Relaxed structures from a DFT study of an adlayer of NO on Hf/N-terminated HfN(100)

They can include metastable forms and reference structures, such as a clean host or a free molecule. Learned potentials proposed many of the starting structures, and made any amorphous part.

A slab (Hf40N44O4), relaxed in rev-vdW-DF2 with the first 40 atoms held:
88
Lattice="10.1277 0 0 0 10.1277 0 0 0 25" pbc="T T F"
N 0.01 0 6
Hf 5.074 0 6
N 3.048 1.013 6
Hf 8.112 1.013 6
Hf 1.023 2.026 6
N 6.087 2.026 6
Hf 4.061 3.038 6
N 9.125 3.038 6
N 2.035 4.051 6
Hf 7.099 4.051 6
Hf 0.01 5.064 6
N 5.074 5.064 6
Hf 3.048 6.077 6
N 8.112 6.077 6
N 1.023 7.089 6
Hf 6.087 7.089 6
N 4.061 8.102 6
Hf 9.125 8.102 6
Hf 2.035 9.115 6
N 7.099 9.115 6
Hf 0.01 0 8.265
N 5.074 0 8.265
Hf 3.048 1.013 8.265
N 8.112 1.013 8.265
N 1.023 2.026 8.265
Hf 6.087 2.026 8.265
N 4.061 3.038 8.265
Hf 9.125 3.038 8.265
Hf 2.035 4.051 8.265
N 7.099 4.051 8.265
N 0.01 5.064 8.265
Hf 5.074 5.064 8.265
N 3.048 6.077 8.265
Hf 8.112 6.077 8.265
Hf 1.023 7.089 8.265
N 6.087 7.089 8.265
Hf 4.061 8.102 8.265
N 9.125 8.102 8.265
N 2.035 9.115 8.265
Hf 7.099 9.115 8.265
Hf 8.122 1.053 10.519
Hf 1.035 1.983 10.522
Hf 4.101 3.028 10.519
Hf 10.098 5.074 10.519
Hf 3.036 6.119 10.522
Hf 6.076 7.049 10.519
Hf 9.168 8.115 10.522
Hf 5.031 10.115 10.522
N 0.018 0.006 10.588
N 3.054 1.004 10.588
N 6.093 2.017 10.613
N 9.133 3.044 10.614
N 2.035 4.051 10.591
Hf 7.099 4.051 10.562
N 5.066 5.058 10.613
N 8.106 6.085 10.613
N 1.016 7.098 10.588
N 4.052 8.096 10.588
Hf 2.035 9.115 10.578
N 7.099 9.115 10.591
N 8.036 0.942 12.667
N 1.183 2.004 12.678
N 3.99 3.115 12.667
Hf 2.035 4.051 12.712
N 0.081 4.988 12.668
N 2.887 6.098 12.677
N 6.162 7.16 12.668
N 9.146 8.263 12.677
Hf 7.099 9.115 12.712
N 5.052 9.967 12.678
N 7.099 4.051 12.809
N 2.035 9.115 12.832
Hf 6.022 2.019 13.001
Hf 9.13 2.974 13.001
Hf 5.067 5.127 13.001
Hf 8.175 6.083 13
Hf 10.12 0.136 13.078
Hf 3.184 1.03 13.077
Hf 0.886 7.073 13.078
Hf 4.077 7.966 13.077
N 4.925 1.647 14.576
N 9.502 1.877 14.576
N 4.691 6.223 14.576
N 9.27 6.457 14.576
O 9.887 0.686 15.047
O 3.734 1.26 15.046
O 0.332 6.848 15.046
O 4.299 7.413 15.046

A slab (Hf40N44O4), relaxed in rev-vdW-DF2 with the first 40 atoms held:
88
Lattice="10.1277 0 0 0 10.1277 0 0 0 25" pbc="T T F"
N 0.01 0 6
Hf 5.074 0 6
N 3.048 1.013 6
Hf 8.112 1.013 6
Hf 1.023 2.026 6
N 6.087 2.026 6
Hf 4.061 3.038 6
N 9.125 3.038 6
N 2.035 4.051 6
Hf 7.099 4.051 6
Hf 0.01 5.064 6
N 5.074 5.064 6
Hf 3.048 6.077 6
N 8.112 6.077 6
N 1.023 7.089 6
Hf 6.087 7.089 6
N 4.061 8.102 6
Hf 9.125 8.102 6
Hf 2.035 9.115 6
N 7.099 9.115 6
Hf 0.01 0 8.265
N 5.074 0 8.265
Hf 3.048 1.013 8.265
N 8.112 1.013 8.265
N 1.023 2.026 8.265
Hf 6.087 2.026 8.265
N 4.061 3.038 8.265
Hf 9.125 3.038 8.265
Hf 2.035 4.051 8.265
N 7.099 4.051 8.265
N 0.01 5.064 8.265
Hf 5.074 5.064 8.265
N 3.048 6.077 8.265
Hf 8.112 6.077 8.265
Hf 1.023 7.089 8.265
N 6.087 7.089 8.265
Hf 4.061 8.102 8.265
N 9.125 8.102 8.265
N 2.035 9.115 8.265
Hf 7.099 9.115 8.265
Hf 5.079 0.036 10.525
Hf 8.12 0.966 10.518
Hf 1.068 2.03 10.518
Hf 7.063 4.056 10.517
Hf 10.123 5.101 10.521
Hf 3.035 6.033 10.518
Hf 6.133 7.097 10.524
Hf 1.998 9.117 10.522
N 3.054 1.01 10.616
N 6.09 2.03 10.614
Hf 4.052 3.043 10.565
N 9.123 3.028 10.572
N 2.027 4.049 10.601
N 5.074 5.069 10.6
N 8.112 6.08 10.602
N 1.016 7.087 10.601
N 4.059 8.092 10.607
Hf 9.117 8.106 10.574
N 7.102 9.119 10.589
N 0.017 10.125 10.589
N 8.265 0.986 12.672
N 0.97 2.136 12.669
Hf 9.126 3.033 12.698
N 7.175 3.969 12.665
N 10.013 4.997 12.67
N 3.152 6.062 12.673
N 6.114 7.241 12.682
Hf 4.062 8.096 12.723
N 2.033 8.99 12.676
N 4.987 10.048 12.673
N 4.028 3.06 12.818
N 9.097 8.12 12.83
Hf 2.974 1.021 13.009
Hf 6.09 1.955 12.999
Hf 5.145 5.065 12.976
Hf 1.006 6.998 12.985
Hf 0.138 0.033 13.071
Hf 2 4.162 13.1
Hf 7.978 6.053 13.104
Hf 7.087 9.242 13.079
N 1.869 0.663 14.581
N 6.461 0.863 14.573
N 6.223 5.436 14.572
N 1.357 5.912 14.577
O 0.669 0.294 15.041
O 6.849 9.803 15.046
O 1.739 4.722 15.056
O 7.403 5.836 15.06

A slab (Hf40N44O4), relaxed in rev-vdW-DF2 with the first 40 atoms held:
88
Lattice="10.1277 0 0 0 10.1277 0 0 0 25" pbc="T T F"
N 0.01 0 6
Hf 5.074 0 6
N 3.048 1.013 6
Hf 8.112 1.013 6
Hf 1.023 2.026 6
N 6.087 2.026 6
Hf 4.061 3.038 6
N 9.125 3.038 6
N 2.035 4.051 6
Hf 7.099 4.051 6
Hf 0.01 5.064 6
N 5.074 5.064 6
Hf 3.048 6.077 6
N 8.112 6.077 6
N 1.023 7.089 6
Hf 6.087 7.089 6
N 4.061 8.102 6
Hf 9.125 8.102 6
Hf 2.035 9.115 6
N 7.099 9.115 6
Hf 0.01 0 8.265
N 5.074 0 8.265
Hf 3.048 1.013 8.265
N 8.112 1.013 8.265
N 1.023 2.026 8.265
Hf 6.087 2.026 8.265
N 4.061 3.038 8.265
Hf 9.125 3.038 8.265
Hf 2.035 4.051 8.265
N 7.099 4.051 8.265
N 0.01 5.064 8.265
Hf 5.074 5.064 8.265
N 3.048 6.077 8.265
Hf 8.112 6.077 8.265
Hf 1.023 7.089 8.265
N 6.087 7.089 8.265
Hf 4.061 8.102 8.265
N 9.125 8.102 8.265
N 2.035 9.115 8.265
Hf 7.099 9.115 8.265
Hf 8.102 0.992 10.521
Hf 1.048 1.977 10.493
Hf 4.099 3.013 10.538
Hf 7.061 4.077 10.538
Hf 10.113 5.113 10.493
Hf 3.059 6.098 10.521
N 0.026 0.005 10.56
N 3.052 1 10.612
N 6.093 2.023 10.621
N 9.118 3.045 10.601
N 2.042 4.045 10.601
N 5.067 5.066 10.621
N 8.109 6.09 10.612
N 1.007 7.084 10.56
Hf 6.104 7.111 10.569
N 4.064 8.086 10.585
Hf 9.122 8.137 10.559
Hf 2.038 9.08 10.559
N 7.097 9.131 10.585
Hf 5.057 10.107 10.569
N 8.268 1.027 12.671
N 0.967 2.118 12.653
Hf 9.116 3.043 12.718
Hf 2.045 4.047 12.718
N 0.066 4.971 12.653
N 2.893 6.063 12.671
N 6.182 7.226 12.706
N 9.149 8.278 12.696
N 2.012 8.939 12.696
N 4.979 9.992 12.706
N 4.045 3.032 12.801
N 7.116 4.058 12.801
Hf 2.992 0.974 12.998
Hf 6.104 1.978 12.984
Hf 5.056 5.111 12.984
Hf 8.169 6.116 12.998
Hf 0.135 0.048 13.071
Hf 0.898 7.041 13.071
Hf 4.074 7.967 13.092
Hf 7.086 9.251 13.092
N 1.875 0.673 14.576
N 6.518 0.915 14.572
N 4.642 6.174 14.572
N 9.285 6.416 14.576
O 0.668 0.35 15.044
O 0.365 6.741 15.044
O 4.187 7.33 15.052
O 6.973 9.887 15.052

A slab (Hf40N45O5), relaxed in rev-vdW-DF2 with the first 40 atoms held:
90
Lattice="10.1277 0 0 0 10.1277 0 0 0 25" pbc="T T F"
N 0.01 0 6
Hf 5.074 0 6
N 3.048 1.013 6
Hf 8.112 1.013 6
Hf 1.023 2.026 6
N 6.087 2.026 6
Hf 4.061 3.038 6
N 9.125 3.038 6
N 2.035 4.051 6
Hf 7.099 4.051 6
Hf 0.01 5.064 6
N 5.074 5.064 6
Hf 3.048 6.077 6
N 8.112 6.077 6
N 1.023 7.089 6
Hf 6.087 7.089 6
N 4.061 8.102 6
Hf 9.125 8.102 6
Hf 2.035 9.115 6
N 7.099 9.115 6
Hf 0.01 0 8.265
N 5.074 0 8.265
Hf 3.048 1.013 8.265
N 8.112 1.013 8.265
N 1.023 2.026 8.265
Hf 6.087 2.026 8.265
N 4.061 3.038 8.265
Hf 9.125 3.038 8.265
Hf 2.035 4.051 8.265
N 7.099 4.051 8.265
N 0.01 5.064 8.265
Hf 5.074 5.064 8.265
N 3.048 6.077 8.265
Hf 8.112 6.077 8.265
Hf 1.023 7.089 8.265
N 6.087 7.089 8.265
Hf 4.061 8.102 8.265
N 9.125 8.102 8.265
N 2.035 9.115 8.265
Hf 7.099 9.115 8.265
Hf 1.034 2.023 10.498
Hf -0.001 5.064 10.498
N 0.034 0.005 10.564
N 3.059 1.001 10.61
Hf 8.126 1.025 10.559
N 6.085 2.029 10.633
Hf 4.057 3.035 10.58
N 9.116 3.046 10.601
N 2.042 4.04 10.571
Hf 7.087 4.058 10.573
N 5.067 5.061 10.634
Hf 3.028 6.053 10.564
N 8.106 6.087 10.622
N 1.001 7.091 10.552
Hf 6.089 7.103 10.573
N 4.056 8.078 10.589
Hf 9.114 8.137 10.551
Hf 2.05 9.085 10.55
N 7.104 9.134 10.588
Hf 5.075 10.112 10.57
N 1.042 2.042 12.59
N 0.064 5.076 12.578
N 8.284 1.019 12.684
N 2.864 6.043 12.686
N 6.182 7.219 12.712
N 9.145 8.274 12.696
N 2.023 8.944 12.686
N 4.987 9.991 12.707
N 4.022 3.033 12.819
N 7.106 4.068 12.813
Hf 3.013 0.962 12.981
Hf 6.118 1.982 12.992
Hf 9.186 3.081 13.001
Hf 5.027 5.103 12.992
Hf 8.152 6.122 12.985
Hf 0.905 7.05 13.027
Hf 0.137 0.05 13.055
Hf 1.916 3.999 13.118
Hf 4.074 7.963 13.092
Hf 7.09 9.252 13.097
N 1.897 0.618 14.577
N 6.525 0.908 14.572
N 0.166 3.449 14.624
N 4.62 6.184 14.57
N 9.285 6.459 14.583
O 0.334 6.794 15.037
O 0.722 0.299 15.054
O 1.316 3.808 15.117
O 4.167 7.336 15.056
O 6.974 9.884 15.059

A slab (Hf40N45O5), relaxed in rev-vdW-DF2 with the first 40 atoms held:
90
Lattice="10.1277 0 0 0 10.1277 0 0 0 25" pbc="T T F"
N 0.01 0 6
Hf 5.074 0 6
N 3.048 1.013 6
Hf 8.112 1.013 6
Hf 1.023 2.026 6
N 6.087 2.026 6
Hf 4.061 3.038 6
N 9.125 3.038 6
N 2.035 4.051 6
Hf 7.099 4.051 6
Hf 0.01 5.064 6
N 5.074 5.064 6
Hf 3.048 6.077 6
N 8.112 6.077 6
N 1.023 7.089 6
Hf 6.087 7.089 6
N 4.061 8.102 6
Hf 9.125 8.102 6
Hf 2.035 9.115 6
N 7.099 9.115 6
Hf 0.01 0 8.265
N 5.074 0 8.265
Hf 3.048 1.013 8.265
N 8.112 1.013 8.265
N 1.023 2.026 8.265
Hf 6.087 2.026 8.265
N 4.061 3.038 8.265
Hf 9.125 3.038 8.265
Hf 2.035 4.051 8.265
N 7.099 4.051 8.265
N 0.01 5.064 8.265
Hf 5.074 5.064 8.265
N 3.048 6.077 8.265
Hf 8.112 6.077 8.265
Hf 1.023 7.089 8.265
N 6.087 7.089 8.265
Hf 4.061 8.102 8.265
N 9.125 8.102 8.265
N 2.035 9.115 8.265
Hf 7.099 9.115 8.265
Hf 1.035 2.03 10.494
Hf 0 5.067 10.498
Hf 9.106 8.121 10.542
Hf 2.047 9.082 10.547
N 0.026 0 10.571
N 3.05 1.001 10.61
Hf 8.118 1.042 10.558
N 6.087 2.03 10.636
Hf 4.067 3.019 10.579
N 9.125 3.048 10.584
N 2.047 4.049 10.591
Hf 7.106 4.053 10.584
N 5.074 5.056 10.632
Hf 3.036 6.065 10.553
N 8.101 6.085 10.611
N 1.002 7.093 10.572
Hf 6.089 7.102 10.567
N 4.063 8.081 10.576
N 7.096 9.14 10.589
Hf 5.056 10.121 10.579
N 1.047 2.036 12.586
N 10.118 5.065 12.589
N 8.27 1.069 12.684
N 2.877 6.073 12.678
N 6.186 7.221 12.702
N 9.118 8.247 12.681
N 2.106 8.964 12.694
N 4.943 10.014 12.715
N 4.038 2.995 12.818
N 7.146 4.051 12.826
Hf 0.081 0.032 12.935
Hf 6.119 1.976 12.997
Hf 1.982 4.021 12.986
Hf 5.051 5.104 12.986
Hf 8.157 6.129 12.993
Hf 2.942 0.936 13.086
Hf 9.253 3.093 13.129
Hf 0.899 7.045 13.075
Hf 4.071 7.961 13.059
Hf 7.073 9.247 13.078
N 1.186 0.385 14.563
N 6.522 0.885 14.572
N 0.882 3.656 14.61
N 4.639 6.186 14.558
N 9.28 6.455 14.593
O 4.188 7.335 15.037
O 6.971 9.858 15.05
O 2.317 0.796 15.077
O 9.877 3.265 15.119
O 0.338 6.741 15.069

A slab (Hf40N45O5), relaxed in rev-vdW-DF2 with the first 40 atoms held:
90
Lattice="10.1277 0 0 0 10.1277 0 0 0 25" pbc="T T F"
N 0.01 0 6
Hf 5.074 0 6
N 3.048 1.013 6
Hf 8.112 1.013 6
Hf 1.023 2.026 6
N 6.087 2.026 6
Hf 4.061 3.038 6
N 9.125 3.038 6
N 2.035 4.051 6
Hf 7.099 4.051 6
Hf 0.01 5.064 6
N 5.074 5.064 6
Hf 3.048 6.077 6
N 8.112 6.077 6
N 1.023 7.089 6
Hf 6.087 7.089 6
N 4.061 8.102 6
Hf 9.125 8.102 6
Hf 2.035 9.115 6
N 7.099 9.115 6
Hf 0.01 0 8.265
N 5.074 0 8.265
Hf 3.048 1.013 8.265
N 8.112 1.013 8.265
N 1.023 2.026 8.265
Hf 6.087 2.026 8.265
N 4.061 3.038 8.265
Hf 9.125 3.038 8.265
Hf 2.035 4.051 8.265
N 7.099 4.051 8.265
N 0.01 5.064 8.265
Hf 5.074 5.064 8.265
N 3.048 6.077 8.265
Hf 8.112 6.077 8.265
Hf 1.023 7.089 8.265
N 6.087 7.089 8.265
Hf 4.061 8.102 8.265
N 9.125 8.102 8.265
N 2.035 9.115 8.265
Hf 7.099 9.115 8.265
Hf 8.104 1.025 10.546
Hf 0.995 2.026 10.539
Hf 4.059 3.03 10.488
Hf 7.099 4.057 10.495
Hf 0.026 5.081 10.543
N 3.044 1.011 10.609
N 6.075 2.018 10.577
N 9.124 3.051 10.586
N 2.034 4.042 10.572
N 5.083 5.07 10.59
Hf 3.076 6.075 10.56
N 8.117 6.08 10.598
N 1.04 7.096 10.605
Hf 6.095 7.095 10.588
N 4.073 8.102 10.641
Hf 9.141 8.097 10.56
Hf 2.043 9.128 10.573
N 7.095 9.114 10.638
Hf 5.07 10.116 10.581
N 10.123 10.126 10.59
N 4.057 3.023 12.581
N 7.096 4.064 12.583
N 8.02 1.143 12.678
N 0.884 1.987 12.688
N 0.148 5.067 12.687
N 3.095 5.932 12.687
N 9.162 7.979 12.705
N 1.962 9.232 12.708
N 5.067 0.013 12.822
N 6.109 7.075 12.829
Hf 2.059 3.982 12.943
Hf 10.043 0.004 12.964
Hf 6.046 2.08 12.955
Hf 8.155 6.023 12.972
Hf 4.027 8.077 13.009
Hf 2.977 1.127 13.079
Hf 9.072 3.161 13.097
Hf 5.12 4.932 13.116
Hf 1.159 7.115 13.095
Hf 7.217 9.164 13.071
N 2.421 2.873 14.57
N 5.687 3.181 14.592
N 8.478 4.907 14.589
N 2.935 7.66 14.584
N 8.932 9.777 14.564
O 2.835 1.739 15.074
O 8.767 3.727 15.081
O 5.31 4.314 15.11
O 1.783 7.197 15.059
O 7.761 9.396 15.054

A slab (Hf40N46O6), relaxed in rev-vdW-DF2 with the first 40 atoms held:
92
Lattice="10.1277 0 0 0 10.1277 0 0 0 25" pbc="T T F"
N 0.01 0 6
Hf 5.074 0 6
N 3.048 1.013 6
Hf 8.112 1.013 6
Hf 1.023 2.026 6
N 6.087 2.026 6
Hf 4.061 3.038 6
N 9.125 3.038 6
N 2.035 4.051 6
Hf 7.099 4.051 6
Hf 0.01 5.064 6
N 5.074 5.064 6
Hf 3.048 6.077 6
N 8.112 6.077 6
N 1.023 7.089 6
Hf 6.087 7.089 6
N 4.061 8.102 6
Hf 9.125 8.102 6
Hf 2.035 9.115 6
N 7.099 9.115 6
Hf 0.01 0 8.265
N 5.074 0 8.265
Hf 3.048 1.013 8.265
N 8.112 1.013 8.265
N 1.023 2.026 8.265
Hf 6.087 2.026 8.265
N 4.061 3.038 8.265
Hf 9.125 3.038 8.265
Hf 2.035 4.051 8.265
N 7.099 4.051 8.265
N 0.01 5.064 8.265
Hf 5.074 5.064 8.265
N 3.048 6.077 8.265
Hf 8.112 6.077 8.265
Hf 1.023 7.089 8.265
N 6.087 7.089 8.265
Hf 4.061 8.102 8.265
N 9.125 8.102 8.265
N 2.035 9.115 8.265
Hf 7.099 9.115 8.265
N 3.023 1.018 10.515
Hf 3.058 6.06 10.496
N 1.062 7.081 10.523
Hf 2.027 9.142 10.544
N -0.001 0.014 10.598
Hf 1.001 2.02 10.649
N 6.081 2.004 10.613
Hf 4.047 2.997 10.551
N 9.117 3.058 10.624
N 2.032 4.039 10.575
Hf 7.081 4.065 10.619
N 5.08 5.06 10.584
Hf 10.126 5.094 10.596
N 8.113 6.088 10.63
Hf 6.132 7.091 10.642
N 4.069 8.086 10.568
Hf 9.15 8.102 10.628
N 7.11 9.112 10.6
Hf 5.072 10.112 10.562
Hf 8.111 1.011 10.658
N 4.049 2.961 12.642
N 3.096 6.074 12.568
N 2.007 9.168 12.618
N 4.882 10.039 12.63
N 8.163 1.104 12.748
N 0.149 5.127 12.724
N 9.467 7.986 12.653
N 0.996 2.128 12.778
N 6.942 3.97 12.751
N 6.002 7.043 12.806
Hf 4.01 8.076 12.909
Hf 2.099 4.05 12.966
Hf 5.99 1.996 13.06
Hf 9.054 3.257 13.117
Hf 4.947 5.021 13.111
Hf 1.216 7.112 13.168
Hf 10.11 10.059 13.269
Hf 3.005 0.934 13.429
Hf 8.17 6.312 13.36
Hf 6.942 9.363 13.527
N 3.162 4.487 14.583
N 2.891 7.894 14.591
N 6.121 0.739 14.72
O 4.855 1.401 14.704
N 8.598 4.869 14.69
N 7.9 7.976 14.69
O 8.669 9.203 14.706
N 1.206 0.343 14.813
O 9.073 3.712 15.125
O 4.295 4.934 15.083
O 1.704 7.832 15.104
O 2.33 0.654 15.364

A slab (Hf40N46O6), relaxed in rev-vdW-DF2 with the first 40 atoms held:
92
Lattice="10.1277 0 0 0 10.1277 0 0 0 25" pbc="T T F"
N 0.01 0 6
Hf 5.074 0 6
N 3.048 1.013 6
Hf 8.112 1.013 6
Hf 1.023 2.026 6
N 6.087 2.026 6
Hf 4.061 3.038 6
N 9.125 3.038 6
N 2.035 4.051 6
Hf 7.099 4.051 6
Hf 0.01 5.064 6
N 5.074 5.064 6
Hf 3.048 6.077 6
N 8.112 6.077 6
N 1.023 7.089 6
Hf 6.087 7.089 6
N 4.061 8.102 6
Hf 9.125 8.102 6
Hf 2.035 9.115 6
N 7.099 9.115 6
Hf 0.01 0 8.265
N 5.074 0 8.265
Hf 3.048 1.013 8.265
N 8.112 1.013 8.265
N 1.023 2.026 8.265
Hf 6.087 2.026 8.265
N 4.061 3.038 8.265
Hf 9.125 3.038 8.265
Hf 2.035 4.051 8.265
N 7.099 4.051 8.265
N 0.01 5.064 8.265
Hf 5.074 5.064 8.265
N 3.048 6.077 8.265
Hf 8.112 6.077 8.265
Hf 1.023 7.089 8.265
N 6.087 7.089 8.265
Hf 4.061 8.102 8.265
N 9.125 8.102 8.265
N 2.035 9.115 8.265
Hf 7.099 9.115 8.265
N 3.035 1.002 10.437
N 2.049 4.059 10.533
N 4.059 8.088 10.461
N 10.123 0.023 10.592
N 6.079 1.985 10.59
Hf 1.007 2.055 10.603
Hf 4.032 2.979 10.574
N 9.092 3.069 10.553
Hf 7.112 4.05 10.588
N 5.065 5.029 10.586
Hf 3.066 6.087 10.622
N 8.126 6.09 10.598
N 1.046 7.115 10.637
N 7.106 9.106 10.603
Hf 2.055 9.151 10.635
Hf 8.097 1.007 10.684
Hf 0.037 5.095 10.704
Hf 6.093 7.09 10.688
Hf 5.044 10.071 10.694
Hf 9.124 8.111 10.752
N 0.786 2.268 12.6
N 3.96 2.837 12.605
N 6.987 3.928 12.716
N 3.09 6.044 12.695
N 6.056 6.913 12.733
N 1.973 9.299 12.652
N 5.025 9.986 12.697
N 8.175 1.054 12.781
N 0.218 5.077 12.788
N 9.249 8.099 12.839
Hf 5.07 4.878 12.969
Hf 0.181 0.24 13.137
Hf 5.973 1.907 13.147
Hf 1.265 7.202 13.109
Hf 9.047 3.28 13.157
Hf 2.217 3.808 13.354
Hf 8.074 6.276 13.488
Hf 6.997 9.232 13.484
Hf 3.231 0.526 13.984
Hf 4.303 7.429 14.135
N 4.003 4.306 14.611
N 1.251 0.996 14.658
N 2.271 7.793 14.737
N 6.439 0.803 14.758
O 2.09 2.163 14.805
N 8.557 4.778 14.769
O 5.03 1.117 14.95
N 7.408 7.755 14.856
O 4.564 5.594 14.951
O 6.03 8.086 15.098
O 3.148 8.877 15.137
O 9.06 3.637 15.196

A slab (Hf40N46O6), relaxed in rev-vdW-DF2 with the first 40 atoms held:
92
Lattice="10.1277 0 0 0 10.1277 0 0 0 25" pbc="T T F"
N 0.01 0 6
Hf 5.074 0 6
N 3.048 1.013 6
Hf 8.112 1.013 6
Hf 1.023 2.026 6
N 6.087 2.026 6
Hf 4.061 3.038 6
N 9.125 3.038 6
N 2.035 4.051 6
Hf 7.099 4.051 6
Hf 0.01 5.064 6
N 5.074 5.064 6
Hf 3.048 6.077 6
N 8.112 6.077 6
N 1.023 7.089 6
Hf 6.087 7.089 6
N 4.061 8.102 6
Hf 9.125 8.102 6
Hf 2.035 9.115 6
N 7.099 9.115 6
Hf 0.01 0 8.265
N 5.074 0 8.265
Hf 3.048 1.013 8.265
N 8.112 1.013 8.265
N 1.023 2.026 8.265
Hf 6.087 2.026 8.265
N 4.061 3.038 8.265
Hf 9.125 3.038 8.265
Hf 2.035 4.051 8.265
N 7.099 4.051 8.265
N 0.01 5.064 8.265
Hf 5.074 5.064 8.265
N 3.048 6.077 8.265
Hf 8.112 6.077 8.265
Hf 1.023 7.089 8.265
N 6.087 7.089 8.265
Hf 4.061 8.102 8.265
N 9.125 8.102 8.265
N 2.035 9.115 8.265
Hf 7.099 9.115 8.265
N 3.025 1.019 10.493
Hf 3.071 6.059 10.497
Hf 2.018 9.152 10.536
N 0.005 0.022 10.598
N 6.077 2 10.63
Hf 4.053 2.998 10.561
N 9.13 3.049 10.622
N 2.039 4.044 10.56
Hf 7.103 4.06 10.605
Hf 0.004 5.074 10.581
N 5.088 5.06 10.596
N 8.112 6.087 10.618
N 1.05 7.086 10.564
Hf 6.122 7.108 10.644
N 4.066 8.074 10.557
Hf 9.121 8.109 10.593
N 7.099 9.122 10.599
Hf 5.06 10.097 10.585
Hf 8.115 1.016 10.671
Hf 1.015 2.037 10.678
N 3.964 2.913 12.64
N 3.059 6.056 12.588
N 9.366 8.031 12.641
N 2.096 9.191 12.591
N 4.868 9.989 12.645
N 7.002 3.964 12.74
N 0.162 5.088 12.717
N 8.18 1.095 12.758
N 1.036 2.162 12.801
N 6.001 7.105 12.804
Hf 1.131 7.098 12.929
Hf 5.037 5.04 12.979
Hf 3.936 8.053 13.031
Hf 5.992 2.007 13.088
Hf 9.08 3.262 13.13
Hf 2.17 4.071 13.092
Hf 10.08 10.032 13.314
Hf 3.008 0.928 13.392
Hf 8.151 6.312 13.387
Hf 6.941 9.322 13.49
N 3.964 4.657 14.58
N 2.204 7.601 14.596
N 6.137 0.736 14.705
O 4.85 1.371 14.692
N 8.601 4.87 14.706
N 7.871 7.973 14.72
O 8.637 9.2 14.737
N 1.245 0.232 14.811
O 9.087 3.718 15.141
O 2.809 4.261 15.068
O 3.291 8.086 15.074
O 2.395 0.483 15.334

A slab (Hf40N46O6), relaxed in rev-vdW-DF2 with the first 40 atoms held:
92
Lattice="10.1277 0 0 0 10.1277 0 0 0 25" pbc="T T F"
N 0.01 0 6
Hf 5.074 0 6
N 3.048 1.013 6
Hf 8.112 1.013 6
Hf 1.023 2.026 6
N 6.087 2.026 6
Hf 4.061 3.038 6
N 9.125 3.038 6
N 2.035 4.051 6
Hf 7.099 4.051 6
Hf 0.01 5.064 6
N 5.074 5.064 6
Hf 3.048 6.077 6
N 8.112 6.077 6
N 1.023 7.089 6
Hf 6.087 7.089 6
N 4.061 8.102 6
Hf 9.125 8.102 6
Hf 2.035 9.115 6
N 7.099 9.115 6
Hf 0.01 0 8.265
N 5.074 0 8.265
Hf 3.048 1.013 8.265
N 8.112 1.013 8.265
N 1.023 2.026 8.265
Hf 6.087 2.026 8.265
N 4.061 3.038 8.265
Hf 9.125 3.038 8.265
Hf 2.035 4.051 8.265
N 7.099 4.051 8.265
N 0.01 5.064 8.265
Hf 5.074 5.064 8.265
N 3.048 6.077 8.265
Hf 8.112 6.077 8.265
Hf 1.023 7.089 8.265
N 6.087 7.089 8.265
Hf 4.061 8.102 8.265
N 9.125 8.102 8.265
N 2.035 9.115 8.265
Hf 7.099 9.115 8.265
N 2.048 4.049 10.409
N 10.108 0.031 10.48
N 3.037 1.008 10.548
N 6.104 2.014 10.548
N 8.092 6.096 10.525
N 9.116 3.038 10.632
N 5.09 5.04 10.621
Hf 0.003 5.069 10.591
Hf 3.071 6.008 10.572
N 1.056 7.092 10.568
N 4.058 8.071 10.599
N 7.117 9.122 10.62
Hf 2.027 9.157 10.585
Hf 1.026 2.06 10.721
Hf 4.053 2.989 10.658
Hf 7.104 4.05 10.718
Hf 6.123 7.093 10.722
Hf 9.125 8.13 10.712
Hf 5.094 10.112 10.65
Hf 8.111 1.015 10.877
N 10.065 5.278 12.612
N 3.007 5.88 12.624
N 1.928 9.21 12.615
N 1.164 2.419 12.668
N 4.045 2.867 12.693
N 9.335 7.981 12.715
N 4.93 9.951 12.685
N 7.119 4.104 12.773
N 8.021 1.175 12.911
Hf 1.154 6.993 12.913
N 5.995 7.029 12.85
Hf 3.945 8.035 13.022
Hf 5.012 5.003 13.138
Hf 9.239 3.197 13.206
Hf 3.054 0.935 13.349
Hf 8.225 6.169 13.508
Hf 5.972 2.116 13.58
Hf 6.986 9.284 13.6
Hf 2.166 3.82 13.942
Hf 0.273 9.622 14.057
N 2.681 7.837 14.533
N 1.406 0.901 14.819
O 5.329 3.841 14.82
O 0.25 4.08 14.844
N 3.987 4.401 14.837
N 8.976 4.486 14.767
N 7.807 7.808 14.813
O 1.319 7.933 14.845
N 6.008 0.514 14.879
O 4.67 1.024 14.87
O 2.233 1.993 15.039
O 8.621 9.004 15.01
